Relaxed point defects in Cu4SiP8 (I41/a)

Each is one defect in a periodic cell, named by the atoms that it adds and removes. Nearby atoms may have rearranged, and its site needn't be the most stable one. Unless it was free, the lattice is the bulk crystal's, which may come from another functional.

Si in place of one Cu atom (Cu23P48Si7, charge +2, atomic moments summing to 0.6 μB), relaxed in r2SCAN:
78
Lattice="6.0918 -6.0918 -8.5502 -6.0918 -6.0918 -8.5502 6.0918 6.0918 -8.5502" pbc="T T T"
Si 6.317 -5.538 -22.034
P 3.276 -7.289 -20.778
P 4.842 -4.194 -20.778
Cu 2.424 -8.995 -19.574
P 4.246 -5.848 -19.417
Si 6.145 -3.022 -19.286
P 2.803 -4.883 -18.002
P 7.155 -4.445 -17.866
P 5.004 -1.671 -17.871
P 9.431 -1.159 -17.916
P 1.405 -8.036 -17.761
Cu 3.669 -3.208 -16.767
Cu 8.521 -2.892 -16.811
P 1.924 -6.314 -16.531
P 10.312 0.271 -16.453
Si -0.031 -9.052 -16.364
P 1.371 -2.001 -16.371
Cu 6.234 -5.462 -16.039
Cu 5.941 -0.626 -16.035
Cu 0.175 -5.499 -15.351
Cu -0.335 -0.876 -15.25
P 3.394 -7.183 -15.108
P 8.851 1.187 -15.069
P 1.292 -10.178 -14.903
P -1.123 -7.71 -14.943
P 4.711 -4.094 -14.925
P 7.494 -1.983 -14.941
P 4.24 0.273 -14.849
Cu 2.485 -2.946 -14.608
Cu 2.658 -8.82 -13.817
P 4.282 -5.797 -13.655
P 7.959 -0.278 -13.672
P 4.716 1.978 -13.575
P 1.108 -4.477 -13.501
Si 6.1 -3.031 -13.526
P -1.234 -1.946 -13.494
P 3.344 -1.196 -13.468
Cu -0.149 -6.637 -13.161
Cu 6.241 0.58 -12.485
P 2.813 -4.917 -12.224
P 1.433 -7.994 -12.097
P 7.155 -4.434 -12.105
Si 0.001 -3.139 -12.072
P 5.012 -1.629 -12.134
P -1.9 -5.832 -11.973
P 1.92 -0.287 -12.031
Cu 3.714 2.886 -11.693
Cu 8.243 3.391 -11.677
Cu 3.655 -3.175 -11.044
P 1.907 -6.334 -10.788
P -1.414 -4.163 -10.669
P 1.373 -1.958 -10.73
P 7.149 1.64 -10.672
P 2.77 1.199 -10.569
P 5.037 4.454 -10.631
P -2.811 -7.244 -10.537
Cu 6.234 -5.493 -10.303
Cu 5.941 -0.599 -10.307
Cu -0.142 -0.574 -9.65
Cu 0.145 -5.536 -9.631
P 4.718 -4.127 -9.192
Si 6.082 3.023 -9.243
P -4.274 -6.367 -9.078
P 4.21 0.248 -9.146
Cu -2.481 -3.198 -8.885
Cu 2.475 -2.905 -8.895
P -1.071 -1.656 -7.865
P 4.678 1.932 -7.871
P 1.09 -4.459 -7.844
P -3.312 -4.932 -7.696
P 3.301 -1.163 -7.711
Si -0.006 -3.064 -6.468
P 1.842 -0.256 -6.31
Cu 3.512 2.782 -6.115
Cu 3.562 -3.174 -5.255
P 1.403 -1.993 -5.093
P 2.722 1.134 -4.842
Cu -0.115 -0.639 -3.91

Si in place of one Cu atom (Cu23P48Si7, charge -2, atomic moments summing to 0.5 μB), loosely relaxed in r2SCAN:
78
Lattice="6.0918 -6.0918 -8.5502 -6.0918 -6.0918 -8.5502 6.0918 6.0918 -8.5502" pbc="T T T"
P 7.204 -4.528 -23.431
Si 5.24 -4.999 -22.092
P 3.411 -7.321 -20.867
P 4.304 -3.718 -20.277
Cu 2.208 -2.789 -20.191
P 4.77 -5.821 -20.036
Cu 2.427 -8.92 -19.607
Si 6.078 -2.96 -19.185
P 2.887 -5.085 -17.922
P 7.17 -4.426 -17.86
P 9.425 -1.151 -17.903
P 5 -1.603 -17.773
P 1.399 -8.071 -17.714
Cu 3.606 -3.246 -16.79
Cu 8.525 -2.885 -16.798
P 1.845 -6.335 -16.459
P 10.361 0.264 -16.465
P 1.441 -1.97 -16.389
Si 0.034 -9.186 -16.307
Cu 6.224 -5.505 -16.069
Cu 6.02 -0.557 -16.012
Cu 0.109 -5.553 -15.275
Cu -0.098 -0.629 -15.205
P 3.322 -7.279 -15.09
P -1.09 -7.71 -14.988
P 8.951 1.181 -14.999
P 4.697 -4.13 -14.929
P 7.509 -1.994 -14.928
P 4.276 0.273 -14.851
Cu 2.521 -2.904 -14.584
Cu 2.504 -9.02 -13.883
P 4.246 -5.853 -13.661
P -1.14 -1.967 -13.68
P 8.02 -0.299 -13.645
P 4.75 1.975 -13.579
P 1.132 -4.466 -13.535
Si 6.1 -3.058 -13.528
P 3.369 -1.164 -13.419
Cu -0.175 -6.715 -13.116
Cu 6.343 0.658 -12.46
P 2.804 -4.948 -12.239
P 1.405 -8.074 -12.088
P 7.169 -4.436 -12.097
Si 0.032 -3.098 -12.149
P 5.041 -1.665 -12.122
P -1.89 -5.828 -11.962
P 1.901 -0.27 -12.042
Cu 3.687 2.876 -11.73
Cu 3.653 -3.21 -11.058
P 1.888 -6.372 -10.818
P 1.442 -1.989 -10.769
P -1.374 -4.124 -10.725
P 2.773 1.151 -10.592
P 5.034 4.424 -10.609
P -2.812 -7.221 -10.499
P 7.204 1.57 -10.535
Cu 6.263 -5.495 -10.287
Cu 5.964 -0.6 -10.322
Cu 0.148 -5.497 -9.659
Cu -0.099 -0.567 -9.717
P 4.72 -4.124 -9.192
P 4.212 0.25 -9.162
Si 6.123 3.021 -9.21
P -4.192 -6.311 -9.067
Cu -2.424 -3.153 -8.951
Cu 2.474 -2.921 -8.9
P -1.08 -1.609 -7.87
P 4.69 1.919 -7.859
P 1.103 -4.48 -7.841
P -3.196 -4.884 -7.739
P 3.311 -1.174 -7.725
Si -0.001 -3.064 -6.493
P 1.834 -0.289 -6.301
Cu 3.521 2.718 -6.112
Cu 3.6 -3.083 -5.284
P 1.354 -1.988 -5.056
P 2.72 1.102 -4.844
Cu -0.155 -0.639 -3.889

P in place of one Cu atom (Cu23P49Si6, charge +2), relaxed in r2SCAN:
78
Lattice="6.0918 -6.0918 -8.5502 -6.0918 -6.0918 -8.5502 6.0918 6.0918 -8.5502" pbc="T T T"
P 6.354 -5.534 -22.023
P 3.288 -7.255 -20.778
P 4.479 -3.923 -20.528
Cu 2.369 -2.822 -20.239
Cu 2.429 -8.976 -19.585
P 4.22 -5.788 -19.413
Si 6.051 -2.992 -19.217
P 2.777 -4.921 -17.957
P 7.115 -4.46 -17.872
P 9.418 -1.177 -17.925
P 4.997 -1.612 -17.798
P 1.394 -8.065 -17.749
Cu 3.642 -3.201 -16.77
Cu 8.511 -2.921 -16.824
P 1.878 -6.344 -16.509
P 10.304 0.253 -16.458
Si -0.038 -9.101 -16.358
P 1.389 -2.003 -16.401
Cu 6.229 -5.489 -16.035
Cu 5.986 -0.57 -16.023
Cu 0.135 -5.513 -15.344
Cu -0.305 -0.886 -15.247
P 3.359 -7.206 -15.093
P 8.853 1.176 -15.065
P -1.115 -7.715 -14.962
P 7.495 -1.99 -14.954
P 1.311 -10.29 -14.919
P 4.703 -4.109 -14.937
P 4.272 0.275 -14.836
Cu 2.481 -2.949 -14.615
Cu 2.587 -8.846 -13.812
P 4.261 -5.802 -13.655
P 7.955 -0.285 -13.677
P 4.704 1.978 -13.552
P 1.097 -4.476 -13.518
Si 6.104 -3.05 -13.542
P -1.245 -1.959 -13.517
P 3.381 -1.223 -13.483
Cu -0.157 -6.66 -13.159
Cu 6.243 0.579 -12.479
P 2.792 -4.923 -12.23
P 1.387 -8.023 -12.06
P 7.161 -4.431 -12.111
Si -0.002 -3.131 -12.096
P 5.032 -1.648 -12.138
P 1.957 -0.319 -12.084
P -1.9 -5.832 -11.978
Cu 3.667 2.903 -11.696
Cu 3.645 -3.178 -11.059
P 1.887 -6.339 -10.788
P -1.421 -4.154 -10.688
P 1.346 -1.939 -10.748
P 7.152 1.633 -10.664
P 2.729 1.209 -10.585
P 5.024 4.455 -10.645
P -2.798 -7.234 -10.515
Cu 6.227 -5.489 -10.311
Cu 5.934 -0.605 -10.303
Cu -0.176 -0.569 -9.664
Cu 0.149 -5.49 -9.628
Si 6.079 3.025 -9.261
P 4.697 -4.14 -9.197
P 4.182 0.248 -9.173
P -4.263 -6.356 -9.098
Cu -2.47 -3.193 -8.894
Cu 2.459 -2.904 -8.91
P 4.669 1.928 -7.895
P 1.085 -4.439 -7.82
P -1.084 -1.651 -7.844
P -3.265 -4.948 -7.723
P 3.295 -1.17 -7.719
Si -0.01 -3.047 -6.427
P 1.837 -0.282 -6.3
Cu 3.517 2.772 -6.129
Cu 3.579 -3.17 -5.35
P 1.39 -1.983 -5.038
P 2.724 1.123 -4.853
Cu -0.133 -0.612 -3.916

P in place of one Cu atom (Cu23P49Si6, charge +4), loosely relaxed in r2SCAN:
78
Lattice="6.0918 -6.0918 -8.5502 -6.0918 -6.0918 -8.5502 6.0918 6.0918 -8.5502" pbc="T T T"
P 6.345 -5.521 -22.008
P 3.238 -7.276 -20.771
P 4.734 -4.144 -20.728
Cu 2.302 -2.796 -20.25
Cu 2.385 -8.996 -19.557
P 4.223 -5.857 -19.397
Si 6.131 -3.01 -19.261
P 2.785 -4.897 -17.976
P 7.134 -4.45 -17.859
P 9.435 -1.169 -17.934
P 4.999 -1.67 -17.846
P 1.385 -8.052 -17.734
Cu 3.66 -3.209 -16.771
Cu 8.529 -2.9 -16.818
P 1.898 -6.326 -16.512
P 10.298 0.273 -16.463
Si -0.068 -9.073 -16.358
P 1.342 -1.993 -16.361
Cu 6.218 -5.468 -16.035
Cu 5.961 -0.605 -16.046
Cu 0.154 -5.495 -15.344
Cu -0.351 -0.847 -15.195
P 3.366 -7.202 -15.092
P 8.835 1.18 -15.076
P 7.481 -1.988 -14.958
P 1.298 -10.222 -14.898
P -1.134 -7.709 -14.942
P 4.684 -4.112 -14.933
P 4.257 0.273 -14.853
Cu 2.47 -2.963 -14.628
Cu 2.63 -8.852 -13.799
P 7.923 -0.283 -13.685
P 4.266 -5.804 -13.64
Si 6.078 -3.039 -13.556
P 4.713 1.976 -13.569
P 1.098 -4.474 -13.5
P -1.282 -1.95 -13.466
P 3.343 -1.212 -13.506
Cu -0.156 -6.633 -13.162
Cu 6.209 0.563 -12.473
P 2.802 -4.906 -12.219
P 5.004 -1.627 -12.155
P 1.41 -7.993 -12.092
P 7.159 -4.421 -12.136
Si 0.003 -3.141 -12.062
P -1.892 -5.824 -11.959
P 1.937 -0.301 -12.05
Cu 3.712 2.89 -11.697
Cu 3.622 -3.136 -11.045
P 1.902 -6.333 -10.786
P -1.42 -4.155 -10.657
P 1.36 -1.939 -10.73
P 7.159 1.635 -10.681
P 2.752 1.227 -10.56
P 5.041 4.457 -10.65
P -2.801 -7.253 -10.533
Cu 6.25 -5.464 -10.305
Cu 5.927 -0.629 -10.304
Cu 0.151 -5.516 -9.641
Cu -0.159 -0.579 -9.643
Si 6.08 3.024 -9.264
P 4.696 -4.126 -9.21
P 4.195 0.234 -9.162
P -4.282 -6.374 -9.086
Cu -2.497 -3.194 -8.882
Cu 2.45 -2.911 -8.89
P 4.669 1.924 -7.899
P 1.07 -4.457 -7.835
P -1.088 -1.66 -7.84
P -3.303 -4.958 -7.704
P 3.287 -1.167 -7.714
Si 0.001 -3.055 -6.445
P 1.839 -0.247 -6.316
Cu 3.526 2.789 -6.136
Cu 3.565 -3.183 -5.301
P 1.421 -1.981 -5.068
P 2.741 1.14 -4.84
Cu -0.115 -0.614 -3.908

P in place of one Cu atom (Cu23P49Si6, charge -2), loosely relaxed in r2SCAN:
78
Lattice="6.0918 -6.0918 -8.5502 -6.0918 -6.0918 -8.5502 6.0918 6.0918 -8.5502" pbc="T T T"
P 5.302 -4.97 -21.807
P 3.389 -7.346 -20.871
P 4.339 -3.693 -20.28
Cu 2.288 -2.826 -20.198
P 4.648 -5.818 -19.919
Cu 2.398 -8.936 -19.617
Si 6.087 -2.945 -19.145
P 2.862 -5.09 -17.936
P 7.172 -4.439 -17.851
P 9.428 -1.154 -17.898
P 4.981 -1.596 -17.764
P 1.388 -8.072 -17.732
Cu 3.582 -3.246 -16.801
Cu 8.524 -2.892 -16.79
P 1.822 -6.343 -16.471
P 10.339 0.271 -16.459
P 1.43 -1.965 -16.398
Si 0.054 -9.206 -16.316
Cu 6.221 -5.528 -16.067
Cu 5.99 -0.557 -16.016
Cu 0.096 -5.576 -15.263
Cu -0.081 -0.565 -15.223
P 3.305 -7.27 -15.096
P 8.86 1.188 -15.063
P -1.084 -7.759 -14.969
P 1.199 -10.642 -14.948
P 4.688 -4.131 -14.941
P 7.498 -1.989 -14.934
P 4.261 0.275 -14.844
Cu 2.518 -2.902 -14.588
Cu 2.508 -9.025 -13.893
P 4.227 -5.843 -13.67
P -1.133 -1.919 -13.682
P 8.008 -0.299 -13.645
P 4.731 1.97 -13.562
P 1.117 -4.462 -13.541
Si 6.096 -3.061 -13.539
P 3.359 -1.162 -13.406
Cu -0.191 -6.75 -13.109
Cu 6.318 0.628 -12.457
P 2.787 -4.949 -12.247
Si 0.019 -3.084 -12.161
P 1.404 -8.088 -12.082
P 7.155 -4.457 -12.116
P 5.042 -1.671 -12.129
P 1.877 -0.269 -12.055
P -1.893 -5.826 -11.969
Cu 3.652 2.873 -11.719
Cu 3.65 -3.22 -11.064
P 1.89 -6.381 -10.816
P 1.449 -1.994 -10.78
P -1.359 -4.129 -10.727
P 2.765 1.129 -10.591
P 5.014 4.413 -10.623
P -2.82 -7.216 -10.51
P 7.188 1.58 -10.547
Cu 6.256 -5.475 -10.285
Cu 5.946 -0.603 -10.318
Cu 0.156 -5.509 -9.668
Cu -0.09 -0.579 -9.731
P 4.709 -4.124 -9.189
Si 6.11 3.024 -9.215
P -4.207 -6.321 -9.089
P 4.203 0.248 -9.148
Cu -2.42 -3.143 -8.965
Cu 2.477 -2.933 -8.906
P -1.088 -1.601 -7.863
P -3.216 -4.877 -7.763
P 1.074 -4.483 -7.833
P 4.695 1.916 -7.85
P 3.319 -1.195 -7.707
Si -0.025 -3.053 -6.472
P 1.836 -0.301 -6.3
Cu 3.518 2.747 -6.105
Cu 3.507 -3.081 -5.339
P 1.324 -1.977 -5.031
P 2.72 1.102 -4.853
Cu -0.179 -0.597 -3.885

P in place of one Cu atom (Cu23P49Si6, charge +3, atomic moments summing to 0.6 μB), relaxed in r2SCAN:
78
Lattice="6.0918 -6.0918 -8.5502 -6.0918 -6.0918 -8.5502 6.0918 6.0918 -8.5502" pbc="T T T"
P 6.372 -5.545 -21.994
P 3.264 -7.251 -20.769
P 4.492 -3.965 -20.559
Cu 2.357 -2.815 -20.245
Cu 2.421 -8.985 -19.572
P 4.205 -5.805 -19.388
Si 6.068 -2.997 -19.229
P 2.764 -4.918 -17.945
P 7.116 -4.459 -17.869
P 9.423 -1.175 -17.93
P 4.997 -1.631 -17.806
P 1.388 -8.068 -17.742
Cu 3.643 -3.204 -16.769
Cu 8.518 -2.917 -16.824
P 1.876 -6.349 -16.503
P 10.304 0.257 -16.46
Si -0.051 -9.103 -16.357
P 1.379 -2.003 -16.39
Cu 6.223 -5.487 -16.036
Cu 5.988 -0.574 -16.034
Cu 0.134 -5.51 -15.343
Cu -0.294 -0.851 -15.223
P 3.356 -7.214 -15.091
P 8.845 1.174 -15.071
P -1.122 -7.719 -14.956
P 7.491 -1.991 -14.956
P 1.304 -10.3 -14.916
P 4.696 -4.118 -14.936
P 4.277 0.274 -14.841
Cu 2.48 -2.959 -14.618
Cu 2.588 -8.864 -13.812
P 7.938 -0.285 -13.683
P 4.261 -5.81 -13.649
P 4.708 1.979 -13.557
P 1.096 -4.476 -13.515
Si 6.097 -3.053 -13.55
P -1.25 -1.92 -13.489
P 3.38 -1.227 -13.497
Cu -0.157 -6.657 -13.162
Cu 6.229 0.573 -12.476
P 2.793 -4.923 -12.228
P 1.389 -8.021 -12.07
P 7.17 -4.428 -12.124
Si 0.01 -3.129 -12.085
P 5.029 -1.648 -12.145
P 1.963 -0.322 -12.084
P -1.888 -5.823 -11.971
Cu 3.674 2.905 -11.7
Cu 3.638 -3.168 -11.06
P 1.888 -6.341 -10.79
P -1.416 -4.143 -10.682
P 1.357 -1.935 -10.741
P 7.152 1.635 -10.67
P 2.733 1.22 -10.579
P 5.028 4.457 -10.649
P -2.793 -7.236 -10.523
Cu 6.235 -5.48 -10.31
Cu 5.933 -0.615 -10.304
Cu -0.171 -0.572 -9.661
Cu 0.152 -5.492 -9.637
Si 6.077 3.028 -9.264
P 4.692 -4.138 -9.204
P 4.186 0.245 -9.174
P -4.269 -6.364 -9.098
Cu -2.477 -3.197 -8.887
Cu 2.46 -2.908 -8.907
P 4.668 1.928 -7.899
P 1.081 -4.441 -7.829
P -1.087 -1.653 -7.842
P -3.27 -4.962 -7.721
P 3.293 -1.169 -7.722
Si -0.006 -3.047 -6.434
P 1.846 -0.258 -6.311
Cu 3.533 2.803 -6.132
Cu 3.557 -3.169 -5.345
P 1.406 -1.975 -5.054
P 2.744 1.14 -4.851
Cu -0.123 -0.611 -3.911

P in place of one Cu atom (Cu23P49Si6, charge +1, atomic moments summing to 0.6 μB), loosely relaxed in r2SCAN:
78
Lattice="6.0918 -6.0918 -8.5502 -6.0918 -6.0918 -8.5502 6.0918 6.0918 -8.5502" pbc="T T T"
P 6.461 -5.525 -22.067
P 3.298 -7.284 -20.793
P 4.428 -3.911 -20.504
Cu 2.354 -2.828 -20.224
Cu 2.426 -8.983 -19.579
P 4.216 -5.787 -19.435
Si 6.036 -2.998 -19.244
P 2.778 -4.937 -17.962
P 7.115 -4.458 -17.893
P 9.424 -1.172 -17.91
P 4.992 -1.617 -17.809
P 1.399 -8.07 -17.738
Cu 3.636 -3.206 -16.774
Cu 8.497 -2.917 -16.831
P 1.882 -6.346 -16.501
P 1.386 -2.005 -16.392
P 10.326 0.25 -16.441
Si -0.026 -9.105 -16.337
Cu 6.24 -5.484 -16.045
Cu 5.974 -0.581 -16.026
Cu 0.133 -5.521 -15.341
Cu -0.276 -0.867 -15.22
P 3.386 -7.185 -15.098
P 8.857 1.169 -15.063
P -1.123 -7.719 -14.957
P 7.489 -1.989 -14.95
P 1.362 -10.232 -14.884
P 4.716 -4.097 -14.94
P 4.265 0.275 -14.843
Cu 2.481 -2.952 -14.613
Cu 2.635 -8.799 -13.801
P 4.268 -5.785 -13.659
P 7.962 -0.289 -13.668
P -1.281 -1.998 -13.569
P 4.707 1.977 -13.559
P 1.093 -4.48 -13.517
Si 6.11 -3.047 -13.534
P 3.388 -1.227 -13.482
Cu -0.169 -6.658 -13.151
Cu 6.246 0.582 -12.479
P 2.788 -4.922 -12.23
P 1.385 -8.018 -12.071
P 7.151 -4.439 -12.1
Si -0.034 -3.121 -12.129
P 5.04 -1.648 -12.135
P 1.968 -0.289 -12.124
P -1.913 -5.836 -11.971
Cu 3.685 2.901 -11.686
Cu 3.636 -3.17 -11.061
P 1.89 -6.345 -10.786
P 1.334 -1.921 -10.794
P -1.41 -4.155 -10.69
P 2.741 1.203 -10.591
P 7.14 1.623 -10.649
P 5.029 4.455 -10.629
P -2.819 -7.229 -10.508
Cu 6.224 -5.489 -10.296
Cu 5.941 -0.605 -10.298
Cu -0.173 -0.561 -9.681
Cu 0.149 -5.499 -9.629
P 4.699 -4.135 -9.182
P 4.182 0.248 -9.166
Si 6.078 3.019 -9.243
P -4.268 -6.351 -9.077
Cu -2.458 -3.192 -8.897
Cu 2.443 -2.896 -8.923
P -1.069 -1.645 -7.859
P 4.66 1.925 -7.876
P 1.089 -4.447 -7.823
P -3.265 -4.934 -7.721
P 3.287 -1.173 -7.716
Si -0.009 -3.053 -6.436
P 1.822 -0.3 -6.287
Cu 3.459 2.732 -6.131
Cu 3.573 -3.176 -5.35
P 1.37 -1.997 -5.028
P 2.701 1.102 -4.847
Cu -0.148 -0.611 -3.909

P in place of one Cu atom (Cu23P49Si6, charge -1, atomic moments summing to 0.6 μB), loosely relaxed in r2SCAN:
78
Lattice="6.0918 -6.0918 -8.5502 -6.0918 -6.0918 -8.5502 6.0918 6.0918 -8.5502" pbc="T T T"
P 5.473 -4.967 -21.613
P 3.378 -7.309 -20.871
P 4.321 -3.67 -20.251
Cu 2.249 -2.796 -20.223
P 4.491 -5.776 -19.748
Cu 2.415 -8.932 -19.637
Si 6.096 -2.932 -19.132
P 2.841 -5.07 -17.928
P 9.435 -1.168 -17.912
P 1.395 -8.067 -17.762
P 7.166 -4.447 -17.848
P 4.986 -1.583 -17.751
Cu 3.598 -3.241 -16.801
Cu 8.545 -2.903 -16.787
P 1.819 -6.362 -16.475
P 10.346 0.265 -16.48
Si 0.046 -9.193 -16.359
P 1.41 -1.957 -16.389
Cu 6.225 -5.532 -16.052
Cu 5.984 -0.556 -15.996
Cu 0.102 -5.555 -15.278
Cu -0.097 -0.522 -15.178
P 3.301 -7.275 -15.091
P 8.848 1.146 -15.086
P 1.182 -10.624 -15.002
P -1.074 -7.774 -14.983
P 4.686 -4.14 -14.943
P 7.488 -2.005 -14.95
P 4.248 0.281 -14.851
Cu 2.511 -2.904 -14.599
Cu 2.486 -9.029 -13.901
P 4.231 -5.849 -13.666
P -1.137 -1.886 -13.668
P 7.98 -0.313 -13.669
P 4.717 1.969 -13.565
P 1.116 -4.463 -13.539
Si 6.088 -3.068 -13.543
P 3.344 -1.157 -13.421
Cu -0.179 -6.74 -13.13
Cu 6.299 0.62 -12.472
P 2.787 -4.946 -12.242
Si 0.014 -3.077 -12.164
P 1.405 -8.085 -12.079
P 7.162 -4.449 -12.119
P 5.028 -1.667 -12.142
P -1.885 -5.826 -11.974
P 1.865 -0.266 -12.044
Cu 3.646 2.874 -11.729
Cu 3.641 -3.209 -11.07
P 1.893 -6.379 -10.81
P 1.422 -1.979 -10.775
P -1.36 -4.127 -10.728
P 2.764 1.132 -10.59
P 7.182 1.585 -10.574
P 5.024 4.41 -10.637
P -2.807 -7.213 -10.51
Cu 6.241 -5.496 -10.311
Cu 5.944 -0.606 -10.333
Cu -0.117 -0.58 -9.708
Cu 0.166 -5.502 -9.646
P 4.702 -4.129 -9.214
P 4.211 0.246 -9.15
Si 6.113 3.024 -9.223
P -4.221 -6.328 -9.104
Cu -2.435 -3.141 -8.97
Cu 2.462 -2.904 -8.915
P -1.093 -1.614 -7.853
P 4.693 1.923 -7.861
P -3.226 -4.886 -7.786
P 1.084 -4.448 -7.835
P 3.327 -1.195 -7.716
Si -0.026 -3.05 -6.457
P 1.853 -0.305 -6.297
Cu 3.555 2.745 -6.09
Cu 3.673 -3.267 -5.338
P 1.37 -2.001 -5.053
P 2.729 1.109 -4.854
Cu -0.153 -0.641 -3.911

P in place of one Si atom (Cu24P49Si5, charge -1), loosely relaxed in r2SCAN:
78
Lattice="6.0918 -6.0918 -8.5502 -6.0918 -6.0918 -8.5502 6.0918 6.0918 -8.5502" pbc="T T T"
Cu 6.254 -5.594 -21.669
P 3.311 -7.264 -20.802
P 4.724 -4.145 -20.651
Cu 2.502 -2.883 -20.353
Cu 2.395 -8.901 -19.612
P 4.207 -5.823 -19.371
Si 6.096 -3.054 -19.245
P 2.775 -4.917 -17.944
P 5.008 -1.646 -17.855
P 9.404 -1.176 -17.928
P 7.174 -4.444 -17.83
P 1.347 -8.159 -17.722
Cu 3.643 -3.195 -16.777
Cu 8.541 -2.9 -16.758
P 1.839 -6.414 -16.603
P 10.263 0.258 -16.473
P 1.396 -1.953 -16.421
Cu 6.217 -5.512 -16.034
Cu 5.902 -0.616 -16.017
P -0.57 -9.546 -15.773
Cu 0.183 -5.512 -15.349
Cu -0.154 -0.604 -15.335
P 3.277 -7.255 -15.114
P 8.769 1.15 -15.08
P -1.037 -7.545 -15.004
P 1.111 -10.598 -14.899
P 4.674 -4.127 -14.934
P 7.464 -1.99 -14.94
P 4.185 0.277 -14.848
Cu 2.477 -2.891 -14.618
Cu 2.48 -8.997 -13.894
P 4.196 -5.832 -13.668
P 7.921 -0.298 -13.659
P 4.692 1.966 -13.565
P 1.101 -4.423 -13.536
Si 6.077 -3.063 -13.539
P -1.076 -1.655 -13.516
P 3.322 -1.179 -13.412
Cu -0.149 -6.67 -13.113
Cu 6.222 0.575 -12.44
P 2.772 -4.919 -12.223
P 1.404 -8.064 -12.088
P 7.171 -4.425 -12.124
Si 0.01 -3.049 -12.108
P 5.016 -1.651 -12.135
P -1.882 -5.789 -11.981
P 1.895 -0.296 -11.959
Cu 3.651 2.898 -11.737
Cu 3.662 -3.206 -11.033
P 1.872 -6.37 -10.804
P -1.39 -4.108 -10.703
P 1.405 -1.985 -10.683
P 7.204 1.686 -10.696
P 5.015 4.459 -10.655
P -2.771 -7.255 -10.585
P 2.778 1.175 -10.558
Cu 6.221 -5.488 -10.321
Cu 5.958 -0.678 -10.285
Cu 0.133 -5.517 -9.639
Cu -0.175 -0.616 -9.646
Si 6.107 3.047 -9.275
P 4.722 -4.124 -9.178
P -4.22 -6.347 -9.15
P 4.231 0.263 -9.144
Cu -2.505 -3.14 -8.935
Cu 2.494 -2.91 -8.868
P 4.718 1.965 -7.868
P 1.032 -4.441 -7.842
P -1.103 -1.641 -7.814
P -3.325 -4.873 -7.735
P 3.321 -1.154 -7.694
Si -0.017 -3.036 -6.419
P 1.847 -0.265 -6.285
Cu 3.638 2.889 -6.058
Cu 3.74 -3.268 -5.413
P 1.38 -1.962 -5.015
P 2.756 1.181 -4.866
Cu -0.171 -0.592 -3.94

P in place of one Si atom (Cu24P49Si5, charge -3), loosely relaxed in r2SCAN:
78
Lattice="6.0918 -6.0918 -8.5502 -6.0918 -6.0918 -8.5502 6.0918 6.0918 -8.5502" pbc="T T T"
P 7.233 -4.473 -23.363
Cu 6.245 -5.61 -21.633
P 3.301 -7.269 -20.802
P 4.705 -4.165 -20.672
Cu 2.439 -2.909 -20.316
Cu 2.415 -8.91 -19.596
P 4.201 -5.828 -19.371
Si 6.089 -3.063 -19.286
P 2.779 -4.944 -17.921
P 7.17 -4.431 -17.85
P 5.017 -1.662 -17.878
P 9.384 -1.106 -17.908
P 1.322 -8.164 -17.739
Cu 3.637 -3.19 -16.782
Cu 8.548 -2.886 -16.783
P 1.813 -6.436 -16.598
P 1.419 -1.951 -16.442
P 10.323 0.299 -16.439
Cu 6.222 -5.508 -16.046
Cu 5.915 -0.609 -16.038
P -0.629 -9.673 -15.559
Cu 0.163 -5.509 -15.36
Cu -0.095 -0.594 -15.319
P 3.28 -7.254 -15.109
P 8.779 1.16 -15.075
P -1.04 -7.597 -14.996
P 4.683 -4.12 -14.94
P 7.461 -1.995 -14.944
P 4.204 0.288 -14.865
Cu 2.453 -2.895 -14.62
Cu 2.565 -9.012 -13.889
P 4.195 -5.831 -13.673
P 7.92 -0.296 -13.664
P 4.702 1.984 -13.581
P 1.079 -4.436 -13.546
Si 6.078 -3.06 -13.536
P -1.072 -1.647 -13.521
P 3.322 -1.184 -13.422
Cu -0.159 -6.656 -13.135
Cu 6.224 0.597 -12.464
P 2.772 -4.92 -12.239
P 1.375 -8.08 -12.148
P 7.17 -4.421 -12.121
Si 0.003 -3.054 -12.121
P 5.01 -1.658 -12.13
P -1.888 -5.792 -11.999
P 1.895 -0.317 -11.961
Cu 3.693 2.916 -11.72
Cu 3.661 -3.236 -11.027
P 1.855 -6.389 -10.849
P -1.416 -4.095 -10.722
P 1.422 -2.013 -10.689
P 7.184 1.653 -10.661
P -2.764 -7.29 -10.61
P 2.776 1.192 -10.581
P 5.006 4.489 -10.626
Cu 6.23 -5.486 -10.311
Cu 5.956 -0.641 -10.298
Cu 0.112 -5.522 -9.674
Cu -0.151 -0.618 -9.673
Si 6.097 3.057 -9.264
P -4.176 -6.348 -9.173
P 4.212 0.273 -9.155
P 4.774 -4.076 -9.139
Cu -2.467 -3.124 -8.92
Cu 2.51 -2.928 -8.852
P 1.032 -4.474 -7.851
P 4.696 1.973 -7.878
P -1.088 -1.61 -7.82
P -3.315 -4.86 -7.732
P 3.323 -1.159 -7.686
Si -0.01 -3.036 -6.442
P 1.84 -0.257 -6.285
Cu 3.635 2.9 -6.064
Cu 3.628 -3.187 -5.366
P 1.385 -1.974 -5.03
P 2.75 1.192 -4.876
Cu -0.17 -0.6 -3.938
